Relaxed structures from a DFT study of interstitial O at the coincidence interface of NiAl(110) with two sheets of graphene

They can include metastable forms and reference structures, such as a clean host or a free molecule. Learned potentials proposed many of the starting structures, and made any amorphous part.

A periodic cell (Al54C80Ni54O), relaxed in r2SCAN+rVV10 with the first 58 atoms held:
189
Lattice="8.5725 0 0 0 12.1234 0 -4.1205 0 20.717" pbc="T T T"
C -2.242 1.199 15.523
C -0.816 1.199 15.523
C 2.044 1.199 15.521
C 3.47 1.199 15.521
C -2.959 2.412 15.52
C -0.099 2.412 15.523
C 1.327 2.412 15.523
C 4.187 2.412 15.52
C -2.242 3.624 15.518
C -0.817 3.624 15.521
C 2.045 3.624 15.52
C 3.47 3.624 15.517
C -2.959 4.836 15.518
C -0.098 4.836 15.52
C 1.327 4.836 15.518
C 4.188 4.836 15.517
C -2.242 6.049 15.521
C -0.816 6.049 15.519
C 2.044 6.049 15.517
C 3.47 6.049 15.518
C -2.959 7.262 15.518
C -0.098 7.261 15.52
C 1.327 7.261 15.518
C 4.188 7.262 15.517
C -2.242 8.473 15.518
C -0.817 8.473 15.521
C 2.045 8.473 15.52
C 3.47 8.473 15.517
C -2.959 9.685 15.52
C -0.099 9.686 15.523
C 1.327 9.686 15.523
C 4.187 9.686 15.52
C -2.242 10.898 15.523
C -0.816 10.898 15.523
C 2.044 10.899 15.521
C 3.47 10.899 15.521
C -2.96 12.11 15.522
C -0.098 12.11 15.523
C 1.327 12.11 15.521
C 4.188 12.11 15.52
Al -2.02 2.006 19.077
Al 0.838 2.009 19.075
Al 3.696 2.007 19.075
Al -2.019 6.049 19.073
Al 0.839 6.049 19.079
Al 3.695 6.049 19.073
Al -2.02 10.091 19.077
Al 0.838 10.088 19.075
Al 3.696 10.09 19.075
Ni -3.449 4.03 19.255
Ni -0.593 4.028 19.253
Ni 2.267 4.027 19.254
Ni -3.449 8.068 19.255
Ni -0.593 8.07 19.253
Ni 2.267 8.07 19.254
Ni -3.45 12.11 19.255
Ni -0.588 12.11 19.254
Ni 2.263 12.11 19.255
Al 4.957 4.029 0.449
Al 7.816 4.029 0.45
Al 4.96 8.07 0.45
Al 2.101 12.109 0.447
Al 4.957 12.111 0.449
Al 7.816 12.111 0.447
Ni 0.674 2.008 0.47
Ni 3.527 2.008 0.471
Ni 6.387 2.01 0.471
Al 2.101 4.029 0.451
Ni 0.671 6.049 0.471
Ni 3.529 6.049 0.471
Ni 6.387 6.049 0.474
Al 2.101 8.069 0.451
Al 7.814 8.07 0.45
Ni 0.67 10.089 0.471
Ni 3.531 10.088 0.471
Ni 6.387 10.094 0.472
Ni 6.387 0.001 2.456
Al 2.101 2.006 2.482
Al 4.951 2.007 2.477
Al 7.822 2.007 2.477
Ni 0.674 4.028 2.466
Ni 3.527 4.028 2.466
Ni 6.386 4.023 2.463
Al 2.1 6.049 2.482
Al 4.96 6.047 2.482
Al 7.813 6.047 2.483
Ni 0.666 8.068 2.463
Ni 3.535 8.068 2.463
Ni 6.386 8.071 2.47
Al 2.101 10.085 2.476
Al 4.961 10.09 2.482
Al 7.812 10.089 2.482
Ni 0.673 12.105 2.458
Ni 3.528 12.105 2.458
Ni 0.675 2.005 4.514
Ni 3.526 2.006 4.514
Ni 6.387 1.993 4.487
Al -0.75 4.021 4.492
Al 2.1 4.027 4.505
Al 4.951 4.021 4.492
Ni 0.664 6.045 4.506
Ni 3.537 6.045 4.505
Ni 6.386 6.032 4.517
Al -0.762 8.064 4.503
Al 2.101 8.065 4.479
Al 4.963 8.064 4.503
Ni 0.673 10.085 4.502
Ni 3.528 10.085 4.502
Ni 6.387 10.077 4.514
Al -0.755 12.102 4.484
Al 2.1 12.109 4.485
Al 4.956 12.102 4.484
Al -0.758 2 6.512
Al 2.1 2.017 6.523
Al 4.959 2 6.513
Ni 0.657 4.041 6.54
Ni 3.544 4.041 6.541
Ni 6.387 4.005 6.472
Al -0.758 6.049 6.531
Al 2.101 6.05 6.491
Al 4.959 6.049 6.531
Ni 0.688 8.073 6.495
Ni 3.513 8.073 6.495
Al -0.754 10.086 6.52
Al 2.1 10.096 6.509
Al 4.955 10.086 6.52
Ni 0.677 12.114 6.495
Ni 3.525 12.114 6.495
Ni 6.387 12.088 6.477
Ni 6.387 8.045 6.553
Ni 6.387 1.913 8.386
Ni 0.676 2.011 8.44
Ni 3.524 2.011 8.44
Ni 0.717 6.071 8.408
Ni 3.484 6.071 8.408
Ni 0.689 10.114 8.429
Ni 3.512 10.114 8.429
Ni 6.386 10.103 8.435
Ni 6.387 6.196 8.47
Al 2.1 0 8.625
Al -0.72 8.123 8.613
Al 2.101 8.097 8.629
Al 4.92 8.123 8.613
Al -0.747 12.1 8.612
Al 4.948 12.101 8.613
Al -0.733 4.003 8.665
Al 2.101 4.039 8.661
Al 4.934 4.002 8.666
O 6.387 4.577 9.55
C -1.543 0.042 12.178
C 1.318 0.041 12.177
C 2.743 0.041 12.176
C 5.604 0.042 12.177
C -0.825 1.255 12.197
C 0.599 1.254 12.195
C 3.462 1.254 12.194
C 4.886 1.254 12.195
C -1.544 2.467 12.224
C 1.319 2.466 12.214
C 2.743 2.466 12.213
C 5.605 2.466 12.223
C 0.599 3.678 12.234
C 3.462 3.678 12.232
C 4.886 3.679 12.247
C 1.318 4.891 12.231
C 2.743 4.891 12.23
C -0.825 6.101 12.236
C 0.599 6.102 12.22
C 3.462 6.102 12.218
C 4.886 6.101 12.232
C -1.544 7.314 12.204
C 1.318 7.314 12.196
C 2.743 7.314 12.194
C 5.605 7.314 12.203
C -0.825 8.527 12.18
C 0.6 8.527 12.18
C 3.461 8.527 12.18
C 4.886 8.527 12.179
C -1.544 9.74 12.169
C 1.319 9.74 12.171
C 2.743 9.74 12.17
C 5.605 9.74 12.169
C -0.825 10.952 12.169
C 0.599 10.952 12.169
C 3.462 10.952 12.169
C 4.886 10.952 12.169
C -0.825 3.679 12.252
C -1.544 4.891 12.271
C 5.605 4.891 12.268

A periodic cell (Al54C80Ni54), relaxed in r2SCAN+rVV10 with the first 58 atoms held:
188
Lattice="8.5725 0 0 0 12.1234 0 -4.1205 0 20.717" pbc="T T T"
C -2.242 1.199 15.523
C -0.816 1.199 15.523
C 2.044 1.199 15.521
C 3.47 1.199 15.521
C -2.959 2.412 15.52
C -0.099 2.412 15.523
C 1.327 2.412 15.523
C 4.187 2.412 15.52
C -2.242 3.624 15.518
C -0.817 3.624 15.521
C 2.045 3.624 15.52
C 3.47 3.624 15.517
C -2.959 4.836 15.518
C -0.098 4.836 15.52
C 1.327 4.836 15.518
C 4.188 4.836 15.517
C -2.242 6.049 15.521
C -0.816 6.049 15.519
C 2.044 6.049 15.517
C 3.47 6.049 15.518
C -2.959 7.262 15.518
C -0.098 7.261 15.52
C 1.327 7.261 15.518
C 4.188 7.262 15.517
C -2.242 8.473 15.518
C -0.817 8.473 15.521
C 2.045 8.473 15.52
C 3.47 8.473 15.517
C -2.959 9.685 15.52
C -0.099 9.686 15.523
C 1.327 9.686 15.523
C 4.187 9.686 15.52
C -2.242 10.898 15.523
C -0.816 10.898 15.523
C 2.044 10.899 15.521
C 3.47 10.899 15.521
C -2.96 12.11 15.522
C -0.098 12.11 15.523
C 1.327 12.11 15.521
C 4.188 12.11 15.52
Al -2.02 2.006 19.077
Al 0.838 2.009 19.075
Al 3.696 2.007 19.075
Al -2.019 6.049 19.073
Al 0.839 6.049 19.079
Al 3.695 6.049 19.073
Al -2.02 10.091 19.077
Al 0.838 10.088 19.075
Al 3.696 10.09 19.075
Ni -3.449 4.03 19.255
Ni -0.593 4.028 19.253
Ni 2.267 4.027 19.254
Ni -3.449 8.068 19.255
Ni -0.593 8.07 19.253
Ni 2.267 8.07 19.254
Ni -3.45 12.11 19.255
Ni -0.588 12.11 19.254
Ni 2.263 12.11 19.255
Ni 0.672 2.007 0.474
Ni 3.53 2.007 0.474
Ni 6.387 2.008 0.474
Al 2.101 4.028 0.451
Al 4.958 4.028 0.45
Al 7.816 4.028 0.451
Ni 0.672 6.049 0.474
Ni 3.529 6.049 0.474
Ni 6.388 6.048 0.474
Al 2.101 8.069 0.451
Al 4.958 8.069 0.45
Al 7.816 8.069 0.451
Ni 0.672 10.09 0.474
Ni 3.53 10.089 0.474
Ni 6.387 10.089 0.474
Al 2.101 12.11 0.451
Al 4.958 12.11 0.452
Al 7.815 12.11 0.451
Al 2.1 2.007 2.485
Al 4.958 2.007 2.485
Al 7.815 2.007 2.485
Ni 0.672 4.028 2.467
Ni 3.529 4.028 2.467
Ni 6.387 4.028 2.466
Al 2.1 6.048 2.485
Al 4.958 6.048 2.485
Al 7.816 6.048 2.485
Ni 0.672 8.069 2.467
Ni 3.529 8.069 2.467
Ni 6.387 8.069 2.466
Al 2.1 10.089 2.485
Al 4.958 10.089 2.485
Al 7.815 10.089 2.485
Ni 0.672 12.11 2.467
Ni 3.529 12.11 2.467
Ni 6.387 12.11 2.467
Ni 0.672 2.007 4.515
Ni 3.529 2.007 4.515
Ni 6.387 2.007 4.515
Al -0.757 4.027 4.497
Al 2.1 4.028 4.497
Al 4.958 4.027 4.497
Ni 0.672 6.048 4.515
Ni 3.529 6.048 4.515
Ni 6.387 6.048 4.515
Al -0.757 8.069 4.497
Al 2.1 8.069 4.497
Al 4.958 8.069 4.497
Ni 0.672 10.089 4.515
Ni 3.529 10.089 4.515
Ni 6.387 10.089 4.515
Al -0.757 12.11 4.497
Al 2.1 12.11 4.497
Al 4.958 12.11 4.497
Al -0.757 2.007 6.531
Al 2.1 2.007 6.53
Al 4.958 2.007 6.531
Ni 0.671 4.027 6.508
Ni 3.53 4.027 6.508
Ni 6.387 4.027 6.508
Al -0.757 6.048 6.53
Al 2.1 6.048 6.532
Al 4.958 6.048 6.53
Ni 0.671 8.069 6.508
Ni 3.53 8.069 6.508
Ni 6.387 8.069 6.508
Al -0.756 10.089 6.531
Al 2.1 10.089 6.531
Al 4.958 10.089 6.531
Ni 0.673 12.11 6.508
Ni 3.529 12.11 6.508
Ni 6.387 12.11 6.508
Ni 0.674 2.006 8.444
Ni 3.527 2.006 8.444
Ni 6.387 2.008 8.444
Ni 0.668 6.048 8.445
Ni 3.532 6.048 8.445
Ni 6.387 6.048 8.442
Ni 0.673 10.09 8.445
Ni 3.528 10.09 8.444
Ni 6.387 10.087 8.443
Al -0.757 4.026 8.626
Al 2.101 4.029 8.622
Al 4.958 4.026 8.626
Al -0.757 8.069 8.626
Al 2.101 8.067 8.621
Al 4.958 8.069 8.626
Al -0.758 12.11 8.623
Al 2.1 12.109 8.627
Al 4.959 12.11 8.624
C -0.818 1.16 12.183
C 0.606 1.16 12.181
C 3.468 1.16 12.181
C 4.893 1.16 12.183
C -1.537 2.371 12.182
C 1.325 2.372 12.181
C 2.749 2.372 12.181
C 5.612 2.371 12.183
C -0.818 3.584 12.18
C 0.607 3.584 12.18
C 3.468 3.584 12.181
C 4.893 3.584 12.18
C -1.537 4.797 12.181
C 1.325 4.796 12.179
C 2.75 4.796 12.178
C 5.611 4.797 12.181
C -0.818 6.009 12.182
C 0.606 6.009 12.178
C 3.469 6.009 12.178
C 4.892 6.009 12.182
C -1.537 7.221 12.181
C 1.325 7.221 12.178
C 2.75 7.221 12.178
C 5.611 7.221 12.181
C -0.818 8.434 12.179
C 0.607 8.434 12.18
C 3.468 8.434 12.18
C 4.893 8.434 12.179
C -1.537 9.646 12.182
C 1.325 9.646 12.181
C 2.749 9.646 12.181
C 5.612 9.646 12.182
C -0.818 10.858 12.183
C 0.606 10.858 12.18
C 3.468 10.858 12.181
C 4.893 10.858 12.183
C -1.536 12.07 12.183
C 1.325 12.07 12.18
C 2.75 12.07 12.179
C 5.611 12.07 12.183

A slab (Al54C80Ni54O), relaxed in r2SCAN+rVV10 with the first 58 atoms held:
189
Lattice="8.5725 0 0 0 12.1234 0 0 0 30.2" pbc="T T F"
C 2.044 1.199 9.864
C 3.47 1.199 9.864
C 6.331 1.199 9.865
C 7.757 1.199 9.866
C 1.327 2.412 9.865
C 4.187 2.412 9.863
C 5.614 2.412 9.862
C 8.474 2.412 9.865
C 2.045 3.624 9.863
C 3.47 3.624 9.86
C 6.331 3.624 9.861
C 7.756 3.624 9.864
C 1.327 4.836 9.861
C 4.188 4.836 9.86
C 5.614 4.836 9.861
C 8.475 4.836 9.862
C 2.044 6.049 9.86
C 3.47 6.049 9.861
C 6.331 6.049 9.863
C 7.757 6.049 9.862
C 1.327 7.261 9.861
C 4.188 7.262 9.86
C 5.614 7.262 9.861
C 8.475 7.261 9.862
C 2.045 8.473 9.863
C 3.47 8.473 9.86
C 6.331 8.473 9.861
C 7.756 8.473 9.864
C 1.327 9.686 9.865
C 4.187 9.686 9.863
C 5.614 9.685 9.862
C 8.474 9.686 9.865
C 2.044 10.899 9.864
C 3.47 10.899 9.864
C 6.331 10.898 9.865
C 7.757 10.898 9.866
C 1.327 12.11 9.864
C 4.188 12.11 9.863
C 5.613 12.11 9.865
C 8.475 12.11 9.866
Al 0.838 2.009 13.417
Al 3.696 2.007 13.418
Al 6.553 2.006 13.42
Al 0.839 6.049 13.422
Al 3.695 6.049 13.416
Al 6.554 6.049 13.416
Al 0.838 10.088 13.417
Al 3.696 10.09 13.418
Al 6.553 10.091 13.42
Ni 2.267 4.027 13.597
Ni 5.124 4.03 13.598
Ni 7.98 4.028 13.596
Ni 2.267 8.07 13.597
Ni 5.124 8.068 13.598
Ni 7.98 8.07 13.596
Ni 2.263 12.11 13.598
Ni 5.123 12.11 13.597
Ni 7.985 12.11 13.596
C 0.654 1.165 6.494
C 3.516 1.165 6.493
C 4.94 1.165 6.493
C 7.802 1.165 6.494
C 1.373 2.378 6.493
C 2.797 2.377 6.493
C 5.659 2.378 6.493
C 7.084 2.377 6.493
C 0.654 3.59 6.492
C 3.516 3.59 6.492
C 4.94 3.59 6.492
C 7.802 3.59 6.492
C 1.373 4.802 6.492
C 2.797 4.802 6.492
C 5.659 4.802 6.492
C 7.084 4.802 6.492
C 0.654 6.014 6.492
C 3.516 6.015 6.492
C 4.94 6.014 6.492
C 7.802 6.015 6.492
C 1.373 7.227 6.492
C 2.797 7.227 6.492
C 5.659 7.227 6.492
C 7.084 7.227 6.492
C 0.654 8.439 6.492
C 3.516 8.439 6.492
C 4.94 8.439 6.492
C 7.802 8.439 6.492
C 1.373 9.652 6.493
C 2.797 9.651 6.493
C 5.659 9.652 6.493
C 7.084 9.651 6.493
C 0.654 10.864 6.493
C 3.516 10.864 6.493
C 4.94 10.864 6.493
C 7.802 10.864 6.494
C 1.373 12.076 6.494
C 2.797 12.076 6.493
C 5.659 12.076 6.494
C 7.084 12.076 6.494
Ni 2.266 2.008 15.537
Ni 5.122 2.007 15.535
Ni 7.982 2.007 15.535
Al 0.836 4.027 15.513
Al 3.696 4.027 15.514
Al 6.553 4.027 15.515
Ni 2.267 6.046 15.533
Ni 5.126 6.048 15.532
Ni 7.979 6.048 15.533
Al 0.836 8.068 15.508
Al 3.696 8.068 15.508
Al 6.553 8.07 15.509
Ni 2.266 10.086 15.532
Ni 5.122 10.091 15.531
Ni 7.983 10.091 15.531
Al 0.839 12.11 15.513
Al 3.693 12.11 15.512
Al 6.553 12.112 15.511
Al 0.84 2.01 17.549
Al 3.692 2.01 17.549
Al 6.552 2.009 17.548
Ni 2.266 4.033 17.53
Ni 5.125 4.029 17.533
Ni 7.98 4.029 17.534
Al 0.831 6.049 17.541
Al 3.702 6.049 17.541
Al 6.552 6.049 17.546
Ni 2.266 8.056 17.515
Ni 5.125 8.075 17.518
Ni 7.98 8.075 17.518
Al 0.841 10.09 17.542
Al 3.692 10.091 17.542
Al 6.553 10.095 17.537
Ni 2.266 12.108 17.532
Ni 5.119 12.112 17.524
Ni 7.987 12.112 17.524
Al 0.836 8.078 19.545
Al 3.697 8.078 19.545
Al 6.553 8.071 19.545
Al 6.553 12.117 19.542
Ni 2.266 2.025 19.585
Ni 5.115 2.013 19.573
Ni 7.99 2.013 19.573
Al 0.833 4.036 19.563
Al 3.7 4.036 19.563
Al 6.552 4.03 19.575
Ni 2.266 6.063 19.551
Ni 5.127 6.052 19.578
Ni 7.978 6.051 19.578
Ni 2.267 10.103 19.571
Ni 5.124 10.096 19.561
Ni 7.981 10.096 19.562
Al 0.843 12.118 19.566
Al 3.69 12.118 19.565
Ni 2.266 8.093 21.539
Ni 2.266 0.016 21.617
Al 0.841 2.011 21.601
Al 3.691 2.011 21.601
Al 6.553 2.01 21.554
Ni 5.106 4.018 21.616
Ni 8 4.018 21.617
Ni 2.266 4.052 21.558
Al 6.552 6.04 21.587
Al 0.838 6.058 21.574
Al 3.694 6.057 21.573
Ni 5.129 8.067 21.557
Ni 7.976 8.067 21.558
Al 0.835 10.096 21.578
Al 3.697 10.096 21.577
Al 6.553 10.086 21.567
Ni 5.14 12.11 21.56
Ni 7.965 12.11 21.56
Ni 2.267 6.141 23.443
Ni 2.266 1.87 23.545
Ni 5.171 1.988 23.47
Ni 7.935 1.989 23.469
Ni 5.122 6.042 23.499
Ni 7.981 6.043 23.5
Ni 2.266 10.076 23.49
Ni 5.14 10.067 23.483
Ni 7.965 10.067 23.483
Al 6.552 4.022 23.738
Al 0.826 8.079 23.682
Al 3.706 8.08 23.682
Al 6.552 8.055 23.692
Al 0.802 12.059 23.678
Al 3.731 12.059 23.679
Al 6.553 12.082 23.702
Al 0.83 4.053 23.772
Al 3.703 4.051 23.772
O 2.265 3.466 24.682

A slab (Al54C80Ni54O), relaxed in r2SCAN+rVV10 with the first 58 atoms held:
189
Lattice="8.5725 0 0 0 12.1234 0 0 0 30.2" pbc="T T F"
C 2.044 1.199 9.864
C 3.47 1.199 9.864
C 6.331 1.199 9.865
C 7.757 1.199 9.866
C 1.327 2.412 9.865
C 4.187 2.412 9.863
C 5.614 2.412 9.862
C 8.474 2.412 9.865
C 2.045 3.624 9.863
C 3.47 3.624 9.86
C 6.331 3.624 9.861
C 7.756 3.624 9.864
C 1.327 4.836 9.861
C 4.188 4.836 9.86
C 5.614 4.836 9.861
C 8.475 4.836 9.862
C 2.044 6.049 9.86
C 3.47 6.049 9.861
C 6.331 6.049 9.863
C 7.757 6.049 9.862
C 1.327 7.261 9.861
C 4.188 7.262 9.86
C 5.614 7.262 9.861
C 8.475 7.261 9.862
C 2.045 8.473 9.863
C 3.47 8.473 9.86
C 6.331 8.473 9.861
C 7.756 8.473 9.864
C 1.327 9.686 9.865
C 4.187 9.686 9.863
C 5.614 9.685 9.862
C 8.474 9.686 9.865
C 2.044 10.899 9.864
C 3.47 10.899 9.864
C 6.331 10.898 9.865
C 7.757 10.898 9.866
C 1.327 12.11 9.864
C 4.188 12.11 9.863
C 5.613 12.11 9.865
C 8.475 12.11 9.866
Al 0.838 2.009 13.417
Al 3.696 2.007 13.418
Al 6.553 2.006 13.42
Al 0.839 6.049 13.422
Al 3.695 6.049 13.416
Al 6.554 6.049 13.416
Al 0.838 10.088 13.417
Al 3.696 10.09 13.418
Al 6.553 10.091 13.42
Ni 2.267 4.027 13.597
Ni 5.124 4.03 13.598
Ni 7.98 4.028 13.596
Ni 2.267 8.07 13.597
Ni 5.124 8.068 13.598
Ni 7.98 8.07 13.596
Ni 2.263 12.11 13.598
Ni 5.123 12.11 13.597
Ni 7.985 12.11 13.596
C 0.653 1.163 6.494
C 3.515 1.163 6.494
C 4.939 1.163 6.494
C 7.801 1.163 6.494
C 1.371 2.376 6.494
C 2.796 2.375 6.493
C 5.658 2.376 6.494
C 7.082 2.375 6.494
C 0.653 3.588 6.493
C 3.515 3.588 6.492
C 4.939 3.588 6.492
C 7.801 3.588 6.493
C 1.371 4.8 6.492
C 2.796 4.8 6.492
C 5.658 4.8 6.492
C 7.082 4.8 6.492
C 0.653 6.012 6.492
C 3.514 6.013 6.492
C 4.939 6.012 6.492
C 7.801 6.013 6.492
C 1.371 7.225 6.492
C 2.796 7.225 6.492
C 5.658 7.225 6.492
C 7.082 7.225 6.492
C 0.653 8.437 6.493
C 3.515 8.437 6.492
C 4.939 8.437 6.492
C 7.801 8.437 6.493
C 1.371 9.649 6.494
C 2.796 9.649 6.493
C 5.658 9.649 6.494
C 7.082 9.649 6.494
C 0.653 10.862 6.494
C 3.515 10.862 6.494
C 4.939 10.862 6.494
C 7.801 10.862 6.494
C 1.371 12.074 6.494
C 2.796 12.074 6.494
C 5.658 12.074 6.494
C 7.082 12.074 6.494
Ni 2.268 2.008 15.537
Ni 5.124 2.004 15.539
Ni 7.98 2.009 15.537
Al 0.837 4.028 15.515
Al 3.698 4.027 15.517
Al 6.55 4.028 15.517
Ni 2.269 6.047 15.537
Ni 7.979 6.047 15.537
Ni 5.124 6.051 15.539
Al 0.837 8.065 15.508
Al 3.694 8.067 15.509
Al 6.553 8.067 15.509
Ni 2.264 10.089 15.525
Ni 5.124 10.09 15.52
Ni 7.983 10.089 15.525
Al 0.837 12.114 15.509
Al 3.694 12.112 15.509
Al 6.554 12.112 15.508
Al 0.837 2.011 17.547
Ni 2.269 4.027 17.533
Ni 5.124 4.027 17.544
Ni 7.978 4.028 17.534
Al 0.838 6.044 17.547
Ni 2.264 8.066 17.52
Ni 5.124 8.068 17.52
Ni 7.983 8.065 17.521
Al 0.837 10.089 17.53
Al 3.69 10.089 17.523
Al 6.557 10.089 17.523
Ni 2.264 12.113 17.521
Ni 5.124 12.11 17.52
Ni 7.983 12.113 17.52
Al 3.697 2.009 17.553
Al 6.551 2.009 17.552
Al 3.697 6.045 17.552
Al 6.55 6.045 17.553
Ni 2.263 10.089 19.54
Ni 5.124 10.089 19.51
Ni 7.984 10.088 19.54
Ni 2.26 2.002 19.577
Ni 5.124 2.013 19.593
Ni 7.986 2.003 19.577
Al 0.837 4.027 19.561
Al 3.69 4.026 19.577
Al 6.557 4.028 19.577
Ni 5.123 6.041 19.593
Ni 2.261 6.051 19.577
Ni 7.988 6.052 19.577
Al 0.838 8.068 19.56
Al 3.687 8.061 19.551
Al 6.56 8.06 19.551
Al 0.837 12.109 19.56
Al 3.687 12.117 19.551
Al 6.56 12.117 19.551
Ni 5.124 0.01 21.54
Ni 5.123 8.044 21.54
Al 3.724 10.089 21.494
Al 6.523 10.088 21.494
Al 0.837 1.999 21.583
Al 3.677 2.01 21.602
Al 6.57 2.011 21.603
Ni 2.244 4.026 21.596
Ni 5.124 4.027 21.6
Ni 8.003 4.027 21.596
Al 3.677 6.043 21.603
Al 6.57 6.043 21.602
Al 0.838 6.054 21.583
Ni 2.244 8.087 21.609
Ni 8.004 8.086 21.608
Al 0.837 10.088 21.554
Ni 2.243 12.091 21.608
Ni 8.003 12.09 21.609
Ni 5.124 10.088 23.435
Ni 2.214 1.957 23.526
Ni 8.034 1.956 23.526
Ni 5.123 2.054 23.5
Ni 5.124 6 23.501
Ni 2.214 6.097 23.526
Ni 8.034 6.096 23.526
Ni 2.619 10.087 23.512
Ni 7.628 10.089 23.512
Al 3.752 0.048 23.693
Al 6.494 0.049 23.695
Al 0.837 4.027 23.734
Al 3.654 4.027 23.698
Al 6.593 4.026 23.698
Al 3.754 8.004 23.695
Al 6.495 8.005 23.693
Al 0.837 8.229 23.725
Al 0.838 11.947 23.725
O 0.837 10.088 24.323

A slab (Al54C80Ni54O), relaxed in r2SCAN+rVV10 with the first 58 atoms held:
189
Lattice="8.5725 0 0 0 12.1234 0 0 0 30.2" pbc="T T F"
C 2.044 1.199 9.864
C 3.47 1.199 9.864
C 6.331 1.199 9.865
C 7.757 1.199 9.866
C 1.327 2.412 9.865
C 4.187 2.412 9.863
C 5.614 2.412 9.862
C 8.474 2.412 9.865
C 2.045 3.624 9.863
C 3.47 3.624 9.86
C 6.331 3.624 9.861
C 7.756 3.624 9.864
C 1.327 4.836 9.861
C 4.188 4.836 9.86
C 5.614 4.836 9.861
C 8.475 4.836 9.862
C 2.044 6.049 9.86
C 3.47 6.049 9.861
C 6.331 6.049 9.863
C 7.757 6.049 9.862
C 1.327 7.261 9.861
C 4.188 7.262 9.86
C 5.614 7.262 9.861
C 8.475 7.261 9.862
C 2.045 8.473 9.863
C 3.47 8.473 9.86
C 6.331 8.473 9.861
C 7.756 8.473 9.864
C 1.327 9.686 9.865
C 4.187 9.686 9.863
C 5.614 9.685 9.862
C 8.474 9.686 9.865
C 2.044 10.899 9.864
C 3.47 10.899 9.864
C 6.331 10.898 9.865
C 7.757 10.898 9.866
C 1.327 12.11 9.864
C 4.188 12.11 9.863
C 5.613 12.11 9.865
C 8.475 12.11 9.866
Al 0.838 2.009 13.417
Al 3.696 2.007 13.418
Al 6.553 2.006 13.42
Al 0.839 6.049 13.422
Al 3.695 6.049 13.416
Al 6.554 6.049 13.416
Al 0.838 10.088 13.417
Al 3.696 10.09 13.418
Al 6.553 10.091 13.42
Ni 2.267 4.027 13.597
Ni 5.124 4.03 13.598
Ni 7.98 4.028 13.596
Ni 2.267 8.07 13.597
Ni 5.124 8.068 13.598
Ni 7.98 8.07 13.596
Ni 2.263 12.11 13.598
Ni 5.123 12.11 13.597
Ni 7.985 12.11 13.596
C 0.628 1.147 6.498
C 3.49 1.148 6.497
C 4.915 1.147 6.497
C 7.776 1.148 6.498
C 1.347 2.36 6.497
C 2.772 2.36 6.497
C 5.633 2.36 6.497
C 7.058 2.36 6.497
C 0.628 3.572 6.496
C 3.49 3.572 6.496
C 4.915 3.572 6.496
C 7.776 3.572 6.496
C 1.347 4.785 6.495
C 2.772 4.785 6.495
C 5.633 4.785 6.495
C 7.058 4.785 6.495
C 0.628 5.997 6.495
C 3.49 5.997 6.495
C 4.915 5.997 6.495
C 7.776 5.997 6.495
C 1.347 7.209 6.495
C 2.772 7.209 6.495
C 5.633 7.209 6.495
C 7.058 7.209 6.495
C 0.628 8.421 6.496
C 3.49 8.422 6.496
C 4.915 8.421 6.496
C 7.776 8.422 6.496
C 1.347 9.634 6.497
C 2.772 9.634 6.497
C 5.633 9.634 6.497
C 7.058 9.634 6.497
C 0.628 10.846 6.498
C 3.49 10.846 6.497
C 4.915 10.846 6.497
C 7.776 10.846 6.498
C 1.347 12.059 6.498
C 2.772 12.059 6.498
C 5.633 12.059 6.498
C 7.058 12.059 6.498
Ni 2.265 2.009 15.532
Ni 5.123 2.01 15.532
Ni 7.983 2.008 15.532
Al 0.837 4.03 15.508
Al 3.694 4.029 15.508
Al 6.554 4.029 15.508
Ni 5.124 6.049 15.528
Ni 2.266 6.052 15.529
Ni 7.981 6.052 15.529
Al 0.837 8.073 15.512
Al 3.695 8.073 15.513
Al 6.552 8.073 15.513
Ni 2.267 10.092 15.539
Ni 5.124 10.091 15.54
Ni 7.981 10.092 15.539
Al 0.837 12.111 15.514
Al 3.696 12.111 15.513
Al 6.552 12.112 15.512
Al 0.837 2.011 17.545
Al 3.692 2.01 17.541
Al 6.555 2.01 17.541
Ni 2.264 4.036 17.518
Ni 5.124 4.032 17.516
Ni 7.984 4.036 17.518
Al 0.837 6.054 17.537
Al 3.693 6.054 17.536
Al 6.555 6.054 17.536
Ni 2.266 8.075 17.529
Ni 5.124 8.072 17.532
Ni 7.981 8.075 17.529
Ni 2.268 12.113 17.527
Ni 5.123 12.115 17.532
Ni 7.979 12.113 17.526
Al 0.837 10.094 17.551
Al 3.7 10.094 17.554
Al 6.548 10.094 17.554
Al 3.695 4.029 19.542
Al 6.552 4.029 19.542
Ni 5.124 6.056 19.546
Ni 2.266 2.01 19.572
Ni 5.123 2.009 19.558
Ni 7.981 2.01 19.572
Al 0.838 4.026 19.552
Ni 2.262 6.048 19.56
Ni 7.986 6.048 19.56
Al 0.838 8.07 19.562
Al 3.685 8.075 19.564
Al 6.562 8.075 19.564
Ni 2.271 10.092 19.574
Ni 5.124 10.09 19.606
Ni 7.976 10.091 19.575
Al 0.837 12.116 19.559
Al 3.694 12.109 19.564
Al 6.554 12.11 19.564
Al 0.837 2.028 21.578
Al 3.702 2.002 21.571
Al 6.546 2.002 21.57
Ni 2.288 4.034 21.568
Ni 5.124 4.027 21.55
Ni 7.96 4.034 21.568
Al 0.838 6.025 21.575
Al 3.709 6.055 21.55
Al 6.539 6.055 21.55
Ni 2.237 8.059 21.605
Ni 5.124 8.087 21.556
Ni 8.012 8.058 21.606
Al 0.837 10.089 21.56
Al 3.67 10.091 21.625
Al 6.578 10.091 21.625
Ni 2.258 12.104 21.589
Ni 5.124 12.101 21.575
Ni 7.99 12.104 21.588
Ni 2.297 2.046 23.487
Ni 5.125 2.007 23.488
Ni 7.95 2.047 23.487
Ni 2.323 6.022 23.466
Ni 5.124 6.035 23.477
Ni 7.926 6.023 23.466
Ni 5.124 10.086 23.503
Al 3.719 8.061 23.65
Al 6.529 8.061 23.649
Ni 2.169 10.181 23.574
Ni 8.08 10.181 23.574
Al 3.697 0 23.686
Al 0.837 0.142 23.666
Al 0.838 4.042 23.676
Al 3.717 4.025 23.695
Al 6.532 4.025 23.696
Al 6.551 12.122 23.686
Al 0.838 7.87 23.774
O 0.839 9.351 24.707
